Relaxed surfaces of V8B18Li5NaMg2F2 (P3m1)

Miller indices refer to the conventional cell with roughly a = 3.0 Å, c = 46.0 Å. A slab's termination, or an adsorbate's site, needn't be the most stable one. Unless it was free, the lattice is the bulk crystal's, which may come from another functional.

A (10-16) slab (90 B, 10 F, 25 Li, 10 Mg, 5 Na and 40 V atoms), relaxed in r2SCAN with the first 67 atoms held:
180
Lattice="2.9851 0 0 0 48.54 0 0 0 27.0011" pbc="T T F"
B 1.493 0.928 11.346
F 1.493 27.871 11.338
B 1.493 33.536 11.429
Li 1.493 12.069 11.465
V 1.493 44.638 11.536
B 1.493 7.193 11.64
B 1.493 39.802 11.724
B 0 10.33 11.788
Li 0 26.733 11.864
B 0 42.934 11.871
V 0 5.484 11.973
V 0 38.103 12.06
B 0 0.653 12.162
B 0 33.249 12.242
B 1.493 3.785 12.309
B 1.493 36.394 12.393
Li 1.493 31.389 12.524
V 1.493 47.489 12.497
B 1.493 10.055 12.605
Mg 0 18.15 12.606
Li 1.493 20.838 12.604
Mg 0 23.538 12.605
B 1.493 42.659 12.687
B 0 45.788 12.833
V 0 8.32 12.929
F 0 29.749 12.881
V 0 40.959 13.023
B 0 3.51 13.126
B 0 36.117 13.209
B 1.493 6.642 13.273
Na 0 14.762 13.283
Li 1.493 28.618 13.409
B 1.493 39.251 13.357
V 1.493 1.802 13.459
V 1.493 34.443 13.554
B 1.493 45.513 13.65
B 0 0.102 13.795
F 0 27.045 13.787
Li 0 11.243 13.915
B 0 32.71 13.879
V 0 43.812 13.986
B 0 6.366 14.089
B 1.493 9.504 14.238
B 0 38.975 14.173
Li 1.493 25.907 14.313
B 1.493 42.108 14.32
V 1.493 4.657 14.422
V 1.493 37.277 14.51
B 1.493 48.367 14.612
B 1.493 32.423 14.692
B 0 2.959 14.759
B 0 35.568 14.843
V 0 46.663 14.947
Li 0 30.563 14.974
B 0 9.229 15.054
Mg 1.493 17.324 15.056
Li 0 20.012 15.053
Mg 1.493 22.712 15.055
B 0 41.833 15.137
F 1.493 28.923 15.33
B 1.493 44.962 15.283
V 1.493 7.494 15.379
V 1.493 40.133 15.473
B 1.493 2.684 15.575
B 0 5.816 15.722
Na 1.493 13.936 15.732
B 1.493 35.291 15.659
Na 0 16.784 7.297
Mg 0 20.009 7.417
Li 1.493 22.692 7.359
Mg 0 25.349 7.503
B 1.493 5.302 7.603
B 1.493 11.163 7.632
B 1.493 37.889 7.678
V 1.493 0.444 7.802
Li 1.493 32.697 7.941
B 1.493 44.193 7.863
B 0 47.449 7.935
B 0 5.048 8.072
V 0 9.885 8.154
F 0 31.438 8.182
B 0 37.688 8.163
V 0 42.657 8.262
B 1.493 8.232 8.385
B 1.493 40.98 8.459
Li 0 12.678 8.617
B 1.493 47.001 8.565
V 1.493 3.464 8.713
Li 1.493 30.163 8.728
B 0 1.747 8.783
V 1.493 36.059 8.819
B 0 7.891 9.083
F 0 28.795 9.102
B 0 34.451 9.058
B 0 40.579 9.129
V 0 45.389 9.084
B 1.493 11.122 9.32
Li 1.493 27.642 9.393
B 1.493 43.742 9.48
V 1.493 6.3 9.572
V 1.493 38.951 9.618
B 1.493 1.471 9.677
B 0 4.587 9.837
B 1.493 34.06 9.759
Li 0 21.729 9.949
B 0 37.236 9.925
Mg 1.493 18.975 9.964
Mg 1.493 24.42 10.008
V 0 48.302 10.07
B 0 10.852 10.153
Li 0 32.195 10.165
Na 1.493 15.668 10.292
B 0 43.453 10.276
B 1.493 46.595 10.335
V 1.493 9.117 10.53
F 1.493 30.626 10.57
V 1.493 41.774 10.623
B 1.493 4.325 10.677
B 0 7.46 10.814
B 1.493 36.948 10.758
B 0 40.089 10.881
V 0 2.614 11.025
Li 0 29.423 10.997
V 0 35.267 11.149
B 0 46.333 11.18
Li 0 27.848 15.752
B 0 38.438 15.825
V 0 0.996 15.884
V 0 33.655 15.981
B 0 44.683 16.127
F 1.493 26.217 16.171
B 1.493 31.88 16.319
B 1.493 47.826 16.254
Li 1.493 10.368 16.439
V 1.493 42.995 16.388
B 1.493 5.508 16.517
Li 0 25.066 16.625
B 0 8.665 16.721
B 1.493 38.176 16.671
B 0 41.317 16.731
V 0 3.842 16.802
V 0 36.477 16.934
B 0 47.558 17.095
B 0 31.666 17.154
B 1.493 2.174 17.266
B 1.493 34.771 17.314
V 1.493 45.82 17.389
Li 1.493 29.702 17.502
B 1.493 41.032 17.529
B 1.493 8.329 17.558
Mg 0 16.294 17.634
Li 1.493 19.07 17.623
F 0 28.162 17.611
V 0 6.67 17.709
Mg 0 21.837 17.669
V 0 39.386 17.919
B 0 44.196 17.878
Li 1.493 27.043 17.993
V 1.493 0.164 18.213
B 0 1.915 18.151
B 0 34.504 18.202
V 1.493 32.815 18.289
B 1.493 37.769 18.44
F 0 25.516 18.505
B 1.493 43.796 18.548
V 0 42.122 18.747
Na 0 13.019 18.864
Li 1.493 24.409 18.887
B 0 47.109 18.853
B 0 4.827 19.006
B 1.493 5.643 19.031
B 1.493 7.348 18.97
B 0 31.255 18.993
V 1.493 3.359 19.058
Li 0 9.119 19.064
B 0 37.323 19.073
B 1.493 40.579 19.147
V 1.493 35.786 19.197
B 1.493 46.877 19.327
B 1.493 31.038 19.455

A (10-16) slab (90 B, 10 F, 25 Li, 10 Mg, 5 Na and 40 V atoms), relaxed in r2SCAN with the first 65 atoms held:
180
Lattice="2.9851 0 0 0 48.54 0 0 0 26.9224" pbc="T T F"
B 1.493 11.156 11.265
Li 1.493 27.559 11.34
B 1.493 43.76 11.347
V 1.493 6.31 11.449
V 1.493 38.929 11.537
B 1.493 1.479 11.639
B 1.493 34.076 11.718
B 0 4.611 11.786
B 0 37.22 11.869
Li 0 32.216 12.001
V 0 48.315 11.973
B 0 10.881 12.081
Mg 1.493 18.976 12.083
Li 0 21.664 12.08
Mg 1.493 24.364 12.081
B 0 43.485 12.163
B 1.493 46.614 12.309
V 1.493 9.146 12.405
F 1.493 30.576 12.357
V 1.493 41.785 12.499
B 1.493 4.336 12.602
B 0 7.468 12.749
B 1.493 36.943 12.685
Na 1.493 15.588 12.759
B 0 40.077 12.833
V 0 2.628 12.936
Li 0 29.444 12.885
V 0 35.269 13.03
B 0 46.339 13.126
B 1.493 0.928 13.272
F 1.493 27.871 13.264
Li 1.493 12.069 13.391
B 1.493 33.536 13.355
V 1.493 44.638 13.462
B 1.493 7.193 13.565
B 1.493 39.802 13.649
B 0 10.33 13.714
Li 0 26.733 13.789
B 0 42.934 13.796
V 0 5.484 13.899
V 0 38.103 13.986
B 0 0.653 14.088
B 1.493 3.785 14.235
B 0 33.249 14.168
B 1.493 36.394 14.319
V 1.493 47.489 14.423
B 1.493 10.055 14.531
Mg 0 18.15 14.532
Li 1.493 20.838 14.53
Mg 0 23.538 14.531
Li 1.493 31.389 14.45
B 1.493 42.659 14.613
F 0 29.749 14.807
B 0 45.788 14.759
V 0 8.32 14.855
V 0 40.959 14.949
B 0 3.51 15.052
B 0 36.117 15.135
B 1.493 6.642 15.199
Na 0 14.762 15.209
Li 1.493 28.618 15.335
B 1.493 39.251 15.283
V 1.493 1.802 15.385
V 1.493 34.443 15.48
B 1.493 45.513 15.575
Na 1.493 18.144 6.983
B 1.493 48.13 7.595
V 1.493 10.634 7.736
B 1.493 5.862 7.782
V 1.493 43.291 7.805
B 0 9.087 7.858
F 1.493 32.018 7.892
B 1.493 38.556 7.868
B 0 41.757 7.937
Li 0 31.12 8.129
B 0 47.903 8.075
V 0 4.324 8.176
V 0 37.003 8.243
Li 1.493 13.517 8.254
B 1.493 2.651 8.376
B 1.493 8.65 8.484
B 1.493 35.43 8.538
B 1.493 41.307 8.563
F 1.493 29.381 8.727
V 1.493 46.306 8.715
B 0 11.824 8.753
B 0 44.592 8.791
B 0 2.255 9.048
V 0 7.048 9.007
Li 0 28.471 9.043
V 0 39.712 9.102
B 0 34.992 9.23
B 1.493 5.412 9.398
Li 1.493 32.993 9.382
V 1.493 0.634 9.531
Mg 0 19.87 9.501
Li 1.493 22.539 9.476
Mg 0 25.211 9.533
B 1.493 38.064 9.48
B 1.493 11.661 9.604
Na 0 16.515 9.737
B 1.493 44.312 9.68
B 0 47.445 9.835
V 0 9.928 10.003
V 0 42.607 10.077
B 0 5.124 10.193
F 0 31.416 10.165
B 1.493 8.254 10.258
B 0 37.77 10.278
B 1.493 40.902 10.341
Li 1.493 30.333 10.442
V 1.493 3.448 10.536
V 1.493 36.105 10.645
B 1.493 47.168 10.671
B 0 1.765 10.797
Li 0 12.874 10.867
B 0 34.37 10.865
F 0 28.571 10.965
V 0 45.455 11.031
B 0 7.999 11.099
B 0 40.631 11.187
B 0 0.107 15.741
F 0 27.073 15.687
B 0 32.73 15.825
Li 0 11.234 15.864
V 0 43.823 15.891
B 0 6.33 16.021
Li 1.493 25.813 16.092
B 0 38.971 16.121
B 1.493 9.496 16.181
V 1.493 4.663 16.297
B 1.493 42.109 16.252
V 1.493 37.294 16.385
B 0 2.983 16.643
B 1.493 48.383 16.585
Li 0 30.622 16.735
B 1.493 32.47 16.652
B 0 35.609 16.729
V 0 46.672 16.849
B 0 9.231 17.03
Mg 1.493 22.619 17.049
B 0 41.835 17.089
V 1.493 7.434 17.234
Mg 1.493 17.241 17.165
Li 0 19.926 17.179
B 1.493 44.967 17.243
F 1.493 28.884 17.297
B 1.493 2.696 17.44
V 1.493 40.107 17.385
Li 0 27.648 17.504
B 1.493 35.334 17.521
V 0 1.048 17.837
B 0 5.854 17.783
V 0 33.723 17.939
B 0 38.494 17.87
F 1.493 26.241 17.98
B 0 44.688 18.133
V 1.493 42.974 18.206
Li 1.493 10.455 18.277
Na 1.493 13.951 18.388
B 1.493 32.045 18.406
B 1.493 47.976 18.357
B 1.493 5.465 18.456
Li 0 25.052 18.467
B 1.493 38.104 18.542
V 0 3.782 18.654
B 0 8.672 18.733
V 0 36.43 18.736
B 0 31.626 18.816
B 0 41.381 18.852
Li 1.493 29.991 18.971
B 0 47.527 18.985
B 1.493 2.246 19.057
B 1.493 34.886 19.132
V 1.493 45.991 19.118
B 1.493 8.438 19.175
B 1.493 41.149 19.327
Mg 0 22.075 19.67
Mg 0 16.726 19.803
Li 1.493 19.392 19.801

A (10-15) slab (90 B, 10 F, 25 Li, 10 Mg, 5 Na and 40 V atoms), relaxed in r2SCAN with the first 61 atoms held:
180
Lattice="2.9851 0 0 1.4926 47.7768 0 0 0 26.9537" pbc="T T F"
F 2.985 27.477 11.45
V 2.985 8.732 11.553
Na 2.985 15.184 11.576
V 1.493 37.733 11.647
V 2.985 47.128 11.602
B 2.985 3.939 11.996
B 1.493 7.074 11.982
Li 1.493 26.368 12.033
B 2.985 42.315 12.039
B 1.493 45.447 12.025
B 1.493 32.895 12.077
B 2.985 36.043 12.067
V 1.493 2.25 12.417
Li 2.985 11.703 12.388
Li 2.985 31.052 12.455
V 1.493 40.634 12.462
B 2.985 0.57 12.839
B 2.985 6.841 12.812
B 1.493 9.982 12.799
Mg 1.493 23.215 12.937
F 1.493 29.432 12.894
B 1.493 35.808 12.896
B 2.985 38.945 12.883
B 2.985 45.214 12.854
Li 2.985 20.518 13.075
V 1.493 5.151 13.232
Mg 1.493 17.833 13.215
V 2.985 34.154 13.326
V 1.493 43.533 13.277
Li 2.985 28.329 13.48
B 2.985 9.749 13.629
B 1.493 0.337 13.669
B 2.985 3.473 13.655
B 1.493 32.44 13.74
B 1.493 38.712 13.712
B 2.985 41.848 13.698
F 1.493 26.777 13.939
V 1.493 8.033 14.042
Na 1.493 14.485 14.065
V 2.985 37.033 14.136
V 1.493 46.429 14.091
B 1.493 3.239 14.485
B 2.985 6.375 14.471
Li 2.985 25.668 14.522
B 1.493 41.615 14.528
B 2.985 44.748 14.513
B 2.985 32.195 14.566
B 1.493 35.343 14.556
V 2.985 1.551 14.905
Li 1.493 11.003 14.876
Li 1.493 30.352 14.943
V 2.985 39.934 14.951
B 1.493 6.142 15.3
B 2.985 9.283 15.288
B 1.493 44.515 15.343
B 2.985 47.647 15.328
Mg 2.985 22.515 15.426
F 2.985 28.733 15.383
B 2.985 35.108 15.385
B 1.493 38.246 15.371
Li 1.493 19.819 15.564
Li 2.985 12.758 7.224
V 1.493 3.534 7.648
Li 2.985 22.054 7.75
V 1.493 41.926 7.692
Mg 1.493 24.731 7.757
Li 2.985 32.221 7.794
B 2.985 2.003 7.857
B 2.985 8.103 7.917
B 1.493 11.245 7.929
B 2.985 40.398 7.898
B 2.985 46.507 7.943
Mg 1.493 19.361 7.989
B 1.493 37.139 7.992
F 1.493 30.934 8.136
Na 1.493 16.015 8.254
V 1.493 6.635 8.373
B 2.985 10.945 8.442
V 1.493 45.032 8.407
B 1.493 1.584 8.501
V 2.985 35.631 8.452
B 1.493 39.973 8.544
B 2.985 4.864 8.564
B 2.985 43.26 8.603
Li 2.985 29.682 8.728
B 1.493 34.01 8.816
V 0 0.006 9.122
V 1.493 9.365 9.07
F 1.493 28.312 9.161
V 2.985 38.387 9.165
B 1.493 4.636 9.471
Li 2.985 27.173 9.506
B 1.493 43.03 9.513
B 2.985 7.741 9.55
B 2.985 33.639 9.566
B 1.493 36.762 9.633
B 2.985 46.142 9.583
V 2.985 2.962 9.943
Li 1.493 12.371 9.861
Li 1.493 31.767 10.028
V 2.985 41.35 9.99
B 1.493 1.255 10.3
B 2.985 10.625 10.268
Mg 2.985 23.954 10.303
B 1.493 39.643 10.343
B 1.493 7.505 10.356
Li 1.493 21.255 10.395
B 2.985 36.495 10.44
B 1.493 45.889 10.394
Mg 2.985 18.452 10.557
F 2.985 30.198 10.552
V 2.985 5.823 10.753
V 2.985 44.219 10.789
V 1.493 34.856 10.883
Li 1.493 29.022 11.024
B 1.493 10.44 11.113
B 2.985 1.031 11.156
B 1.493 4.159 11.157
B 2.985 33.146 11.232
B 2.985 39.413 11.201
B 1.493 42.543 11.198
V 2.985 4.444 15.707
Li 1.493 27.642 15.835
V 1.493 33.472 15.802
V 2.985 42.83 15.758
Mg 2.985 17.031 15.92
B 1.493 2.767 16.17
B 1.493 9.051 16.164
B 2.985 38.015 16.22
B 1.493 41.16 16.22
B 1.493 47.402 16.176
F 2.985 26.045 16.347
B 2.985 31.768 16.258
V 2.985 7.33 16.474
V 2.985 45.736 16.526
V 1.493 36.366 16.57
B 1.493 5.672 16.916
Li 1.493 24.928 16.872
B 2.985 2.521 17.031
Na 2.985 13.645 17.009
B 2.985 34.692 17.004
B 1.493 44.074 16.962
B 1.493 31.527 17.113
B 2.985 40.923 17.081
V 1.493 0.821 17.363
Li 2.985 29.535 17.416
V 1.493 39.226 17.405
Li 2.985 10.202 17.467
B 2.985 5.431 17.716
F 1.493 28.025 17.658
B 1.493 34.487 17.803
B 2.985 43.849 17.765
B 1.493 8.519 17.858
B 1.493 47.002 17.948
B 2.985 37.632 17.984
Mg 1.493 21.79 18.072
Li 2.985 26.958 18.135
V 1.493 3.794 18.216
Li 2.985 19.049 18.233
V 2.985 32.915 18.312
V 1.493 42.217 18.274
B 2.985 8.113 18.567
Mg 1.493 16.327 18.586
B 2.985 46.648 18.646
F 1.493 25.468 18.73
B 1.493 37.29 18.683
B 2.985 2.108 18.812
B 1.493 31.06 18.834
V 1.493 6.541 18.903
B 2.985 40.516 18.863
V 1.493 44.987 18.926
V 2.985 35.636 18.962
Li 2.985 24.39 19.176
B 1.493 1.888 19.292
B 2.985 5.013 19.342
B 2.985 30.91 19.254
B 1.493 40.291 19.336
B 1.493 34.11 19.431
B 2.985 43.467 19.394
Na 1.493 13.307 20.113

A (10-10) slab (72 B, 8 F, 20 Li, 8 Mg, 4 Na and 32 V atoms), relaxed in r2SCAN with the first 72 atoms held:
144
Lattice="2.9851 0 0 0 45.995 0 0 0 27.746" pbc="T T F"
V 0 1.506 11.719
V 0 4.517 11.719
V 0 7.531 11.719
V 0 10.524 11.719
Li 0 13.609 11.719
Mg 0 24.841 11.719
F 0 28.541 11.719
Li 0 32.255 11.719
V 0 35.477 11.719
V 0 38.468 11.719
V 0 41.481 11.719
V 0 44.493 11.719
B 1.493 0.002 12.58
B 1.493 3.014 12.58
B 1.493 6.029 12.58
B 1.493 9.044 12.58
B 1.493 12.064 12.58
Na 1.493 16.741 12.58
Li 1.493 22.282 12.58
Li 1.493 27.631 12.58
F 1.493 30.814 12.58
B 1.493 33.939 12.58
B 1.493 36.955 12.58
B 1.493 39.97 12.58
B 1.493 42.985 12.58
B 0 0.002 13.442
B 0 3.014 13.442
B 0 6.029 13.442
B 0 9.044 13.442
B 0 12.064 13.442
Mg 0 19.735 13.442
Li 0 29.911 13.442
B 0 33.927 13.442
B 0 36.953 13.442
B 0 39.97 13.442
B 0 42.985 13.442
V 1.493 1.506 14.304
V 1.493 4.517 14.304
V 1.493 7.531 14.304
V 1.493 10.524 14.304
Li 1.493 13.609 14.304
Mg 1.493 24.841 14.304
F 1.493 28.541 14.304
Li 1.493 32.255 14.304
V 1.493 35.477 14.304
V 1.493 38.468 14.304
V 1.493 41.481 14.304
V 1.493 44.493 14.304
B 0 0.002 15.166
B 0 3.014 15.166
B 0 6.029 15.166
B 0 9.044 15.166
B 0 12.064 15.166
Na 0 16.741 15.166
Li 0 22.282 15.166
Li 0 27.631 15.166
F 0 30.814 15.166
B 0 33.939 15.166
B 0 36.955 15.166
B 0 39.97 15.166
B 0 42.985 15.166
B 1.493 0.002 16.027
B 1.493 3.014 16.027
B 1.493 6.029 16.027
B 1.493 9.044 16.027
B 1.493 12.064 16.027
Mg 1.493 19.735 16.027
Li 1.493 29.911 16.027
B 1.493 33.927 16.027
B 1.493 36.953 16.027
B 1.493 39.97 16.027
B 1.493 42.985 16.027
B 1.493 5.998 7.624
B 1.493 9.086 7.637
B 1.493 36.923 7.675
B 0 5.904 8.163
B 0 9.16 8.175
B 0 36.96 8.197
Mg 1.493 24.764 9.046
Li 1.493 13.47 9.059
V 1.493 7.535 9.155
Na 0 16.8 9.236
V 1.493 38.401 9.24
V 1.493 1.492 9.325
V 1.493 4.583 9.251
V 1.493 10.492 9.282
V 1.493 35.492 9.264
V 1.493 41.489 9.324
V 1.493 44.493 9.318
Li 1.493 31.998 9.501
B 0 2.998 9.881
Li 0 22.215 9.867
B 0 39.982 9.877
B 0 42.99 9.887
B 0 45.99 9.892
B 0 6.016 9.974
B 0 9.037 9.981
B 0 11.989 10.001
B 0 34.047 10.01
B 0 36.965 9.995
F 0 30.897 10.093
Mg 1.493 19.638 10.708
B 1.493 -0.002 10.835
B 1.493 3.007 10.811
B 1.493 6.035 10.845
B 1.493 12.075 10.824
B 1.493 33.906 10.815
B 1.493 39.969 10.807
B 1.493 42.989 10.831
B 1.493 9.028 10.851
B 1.493 36.956 10.864
Li 1.493 29.746 10.993
V 0 4.467 16.741
V 0 7.537 16.653
V 0 10.587 16.735
V 0 35.427 16.732
V 0 38.521 16.727
V 0 1.512 16.835
F 0 28.534 16.803
V 0 41.473 16.834
V 0 44.492 16.829
Li 0 13.578 16.943
Li 0 32.22 16.957
Mg 0 24.778 17.111
Li 1.493 27.51 17.417
F 1.493 30.689 17.704
B 1.493 0.021 17.831
B 1.493 3.181 17.848
B 1.493 42.958 17.83
B 1.493 11.852 17.904
Li 1.493 22.158 17.91
B 1.493 34.113 17.883
B 1.493 39.785 17.852
B 0 0.032 18.39
B 0 3.091 18.38
B 0 11.87 18.425
Li 0 29.772 18.356
B 0 34.05 18.377
B 0 39.884 18.377
B 0 42.947 18.39
Na 1.493 16.545 18.458
Mg 0 19.576 18.751
F 1.493 28.154 19.205
Li 0 27.093 19.542

A (10-14) slab (90 B, 10 F, 25 Li, 10 Mg, 5 Na and 40 V atoms), relaxed in r2SCAN with the first 65 atoms held:
180
Lattice="2.9851 0 0 0 47.1431 0 0 0 27.2977" pbc="T T F"
B 1.493 10.447 11.429
Mg 1.493 18.309 11.43
V 1.493 2.706 11.455
B 1.493 42.128 11.485
B 0 7.311 11.607
F 1.493 27.279 11.68
B 1.493 35.866 11.844
B 0 1.05 11.966
B 0 32.723 12.02
V 0 40.471 11.996
V 1.493 5.646 12.116
B 1.493 45.066 12.146
B 0 10.258 12.269
Li 0 26.202 12.321
Na 1.493 15.01 12.454
Li 1.493 30.902 12.494
B 1.493 38.807 12.505
B 0 3.992 12.627
B 0 35.675 12.684
V 0 43.409 12.657
B 1.493 0.861 12.806
V 1.493 8.566 12.772
F 0 29.308 13.019
V 1.493 34.046 13.201
B 1.493 41.749 13.167
B 0 6.933 13.288
B 0 38.618 13.346
V 0 46.344 13.316
Li 1.493 11.576 13.449
Mg 0 23.102 13.39
B 1.493 3.803 13.468
Li 1.493 20.416 13.67
Li 1.493 28.238 13.662
B 0 32.356 13.704
B 1.493 44.688 13.827
V 1.493 36.964 13.857
V 0 2.139 13.977
B 0 9.88 13.951
Mg 0 17.742 13.952
B 0 41.561 14.007
B 1.493 6.744 14.129
F 0 26.712 14.202
B 0 35.299 14.366
B 1.493 0.483 14.488
B 1.493 32.155 14.543
V 1.493 39.904 14.518
V 0 5.079 14.638
B 0 44.499 14.668
B 1.493 9.691 14.792
Li 1.493 25.635 14.843
Na 0 14.443 14.977
Li 0 30.335 15.017
B 0 38.24 15.027
B 1.493 3.425 15.149
B 1.493 35.108 15.206
V 1.493 42.842 15.179
B 0 0.294 15.329
V 0 7.999 15.294
F 1.493 28.741 15.541
V 0 33.479 15.723
B 0 41.182 15.689
B 1.493 6.366 15.81
V 1.493 45.777 15.839
Mg 1.493 22.535 15.913
B 1.493 38.051 15.868
Na 1.493 17.024 6.426
B 1.493 39.88 7.646
B 0 36.731 7.741
B 0 5.049 7.763
Li 1.493 31.813 7.78
V 0 44.451 7.823
B 1.493 1.876 7.853
V 1.493 9.587 7.968
Mg 0 24.343 8.126
B 0 39.688 8.131
B 1.493 42.93 8.129
B 1.493 4.85 8.249
Li 1.493 12.508 8.214
F 0 30.552 8.186
B 0 8.05 8.259
Li 1.493 21.667 8.29
V 1.493 35.246 8.264
V 0 0.423 8.389
Mg 0 18.987 8.75
B 0 33.649 8.711
B 1.493 45.821 8.665
Li 1.493 29.329 8.843
V 1.493 38.031 8.813
V 0 3.211 8.933
B 0 10.875 8.868
B 0 42.614 8.858
B 1.493 7.759 8.996
Na 0 15.662 9.339
F 0 27.989 9.351
B 0 36.428 9.389
B 1.493 1.592 9.501
B 1.493 33.325 9.477
V 1.493 41.042 9.521
V 0 6.2 9.648
B 0 45.647 9.589
B 1.493 10.797 9.728
Li 1.493 26.868 9.755
B 0 39.374 9.929
B 1.493 4.543 10.05
Li 0 31.478 10.039
B 1.493 36.229 10.198
V 1.493 43.991 10.157
B 0 1.409 10.314
V 0 9.108 10.299
F 1.493 29.947 10.636
B 0 42.321 10.629
Mg 1.493 23.728 10.719
V 0 34.611 10.732
B 1.493 7.481 10.758
B 1.493 39.177 10.8
V 1.493 46.895 10.804
B 0 4.351 10.92
Li 0 12.119 10.865
Li 0 21.052 10.965
Li 0 28.796 11.172
B 1.493 32.925 11.168
V 0 37.529 11.35
B 0 45.251 11.298
B 0 3.231 15.995
Li 0 11.007 15.99
Li 0 27.672 16.046
B 1.493 31.803 16.25
Li 0 19.822 16.38
V 0 36.426 16.367
B 0 44.131 16.378
V 1.493 1.587 16.49
B 1.493 9.319 16.488
B 1.493 40.993 16.544
F 1.493 26.112 16.648
B 0 6.145 16.652
Mg 1.493 17.105 16.672
B 1.493 34.762 16.854
V 0 39.326 17.013
B 0 47.074 16.979
V 1.493 4.493 17.136
B 0 31.61 17.111
Li 0 25.031 17.246
B 1.493 43.934 17.248
B 0 9.14 17.359
Li 1.493 29.644 17.506
B 1.493 37.674 17.579
B 0 2.832 17.703
V 1.493 7.393 17.724
B 0 34.597 17.664
V 0 42.273 17.656
F 0 28.164 17.84
B 1.493 46.889 17.793
Na 1.493 13.887 18.192
V 1.493 33.039 18.234
B 1.493 40.697 18.309
B 0 5.868 18.429
Li 1.493 27.134 18.388
V 0 45.267 18.361
Li 1.493 10.472 18.48
B 0 37.51 18.497
B 1.493 2.665 18.624
Mg 0 22.024 18.598
V 1.493 35.77 18.774
V 0 0.914 18.904
B 0 31.235 18.859
Li 1.493 19.341 19.014
B 0 40.389 19.042
B 1.493 43.625 19.047
B 0 8.751 19.113
F 0 25.694 19.073
B 1.493 5.566 19.158
B 1.493 31.1 19.288
B 0 34.308 19.31
V 1.493 38.867 19.349
Mg 0 16.714 19.356
B 1.493 46.606 19.442
V 0 4.034 19.467
B 0 43.434 19.531
B 1.493 8.556 19.571
Li 1.493 24.645 19.582

A (01-18) slab (90 B, 10 F, 25 Li, 10 Mg, 5 Na and 40 V atoms), relaxed in r2SCAN with the first 68 atoms held:
180
Lattice="2.9851 0 0 0 50.4308 0 0 0 26.4627" pbc="T T F"
B 1.493 3.025 11.141
Li 1.493 11.352 11.176
V 0 4.748 11.311
Mg 1.493 23.716 11.285
B 0 46.899 11.255
B 1.493 40.341 11.368
V 1.493 48.624 11.424
B 1.493 6.481 11.476
B 0 33.77 11.489
V 0 42.074 11.534
V 1.493 35.537 11.639
B 0 50.352 11.591
B 1.493 43.798 11.704
B 0 37.238 11.819
F 1.493 30.578 11.979
F 0 28.151 12.126
B 0 6.834 12.262
B 1.493 0.275 12.377
V 1.493 8.538 12.441
V 0 1.999 12.547
B 0 44.152 12.49
B 0 10.296 12.595
Mg 0 18.706 12.593
B 1.493 37.59 12.606
B 1.493 3.732 12.713
V 1.493 45.88 12.657
V 0 39.325 12.77
B 0 47.605 12.826
B 1.493 41.048 12.94
Na 1.493 15.622 13.035
Li 1.493 32.598 12.961
Li 0 21.735 13.121
Li 0 30.107 13.136
B 0 34.487 13.056
Li 1.493 27.675 13.285
B 1.493 10.65 13.381
B 0 4.085 13.498
Li 0 12.412 13.534
Mg 0 24.776 13.643
B 1.493 47.959 13.612
V 1.493 5.808 13.669
B 0 41.402 13.726
B 0 7.541 13.834
B 1.493 34.83 13.847
V 0 49.684 13.781
B 1.493 0.982 13.949
V 1.493 43.134 13.892
V 0 36.597 13.997
B 0 44.858 14.062
B 1.493 38.298 14.177
F 0 31.638 14.337
F 1.493 29.211 14.483
B 1.493 7.895 14.62
B 0 1.335 14.735
V 0 9.598 14.799
B 1.493 45.212 14.847
V 1.493 3.06 14.904
B 1.493 11.357 14.953
Mg 1.493 19.766 14.951
B 0 38.65 14.963
V 0 46.941 15.015
B 0 4.792 15.07
V 1.493 40.385 15.128
B 1.493 48.666 15.184
Li 0 33.658 15.318
B 0 42.108 15.298
Na 0 16.682 15.393
B 1.493 35.548 15.414
Na 1.493 13.377 6.996
Mg 0 16.485 7.544
B 0 4.726 7.62
F 0 26.368 7.711
B 1.493 48.684 7.721
V 1.493 6.3 7.845
B 0 42.147 7.832
B 0 7.91 7.947
Li 1.493 25.41 7.889
B 1.493 1.512 8.003
B 1.493 35.633 7.967
V 0 50.255 7.977
V 1.493 43.719 8.088
B 0 45.406 8.115
Li 0 19.514 8.158
V 0 37.217 8.212
B 1.493 38.893 8.23
B 0 2.023 8.552
B 1.493 8.43 8.579
Li 1.493 30.653 8.585
B 0 32.45 8.601
Li 0 10.165 8.729
B 1.493 45.917 8.667
Mg 0 22.507 8.837
B 0 39.396 8.784
V 1.493 3.667 8.941
Li 0 27.656 8.912
B 1.493 32.802 8.988
V 0 47.582 9.031
B 0 5.372 9.18
V 1.493 41.046 9.152
V 0 34.593 9.258
B 1.493 49.292 9.29
B 0 42.753 9.4
F 0 29.457 9.51
B 1.493 36.242 9.522
B 1.493 5.763 9.939
F 1.493 27.2 10.031
V 0 7.464 10.128
Na 0 14.315 10.069
Mg 1.493 17.529 10.086
B 0 49.669 10.051
V 1.493 0.942 10.235
B 1.493 9.216 10.173
B 1.493 43.129 10.163
B 0 2.65 10.307
B 0 36.584 10.282
V 0 44.831 10.343
B 1.493 46.544 10.411
V 1.493 38.3 10.455
B 0 40 10.528
Li 1.493 20.572 10.658
B 1.493 33.47 10.663
Li 0 31.618 10.761
Li 1.493 28.963 10.85
B 0 9.581 10.995
Li 0 26.497 11.069
Li 1.493 31.085 15.399
Li 1.493 22.841 15.586
Li 0 28.628 15.599
B 0 11.665 15.779
B 1.493 5.135 15.912
Li 1.493 13.453 15.853
V 0 6.836 15.982
B 0 49.021 16.027
V 1.493 0.303 16.096
B 1.493 42.481 16.134
B 1.493 8.549 16.157
Mg 1.493 25.846 16.174
V 0 44.19 16.204
B 0 2.007 16.276
B 0 35.91 16.253
V 1.493 37.665 16.297
B 1.493 45.895 16.387
F 1.493 32.525 16.504
B 0 39.37 16.497
B 0 8.9 16.915
F 0 30.088 16.862
B 1.493 2.382 17.038
B 0 46.272 17.149
V 1.493 10.566 17.164
V 0 4.091 17.291
B 1.493 39.754 17.259
Mg 0 20.895 17.443
V 1.493 47.983 17.407
B 0 12.283 17.511
V 0 41.462 17.497
Li 0 32.413 17.565
B 1.493 5.748 17.654
Li 1.493 29.404 17.794
B 0 36.706 17.821
B 0 49.648 17.772
B 1.493 12.665 17.946
B 1.493 43.109 17.889
Li 0 23.862 18.116
B 0 6.253 18.208
V 1.493 7.933 18.23
Li 0 14.34 18.322
B 1.493 50.16 18.324
V 0 1.416 18.351
Na 1.493 17.909 18.394
B 0 43.62 18.436
B 0 9.508 18.473
Li 1.493 34.676 18.507
B 1.493 37.216 18.462
V 1.493 45.309 18.462
B 1.493 2.989 18.606
V 0 38.826 18.592
Mg 0 26.836 18.705
B 0 46.88 18.717
F 0 33.651 18.759
B 1.493 40.405 18.817
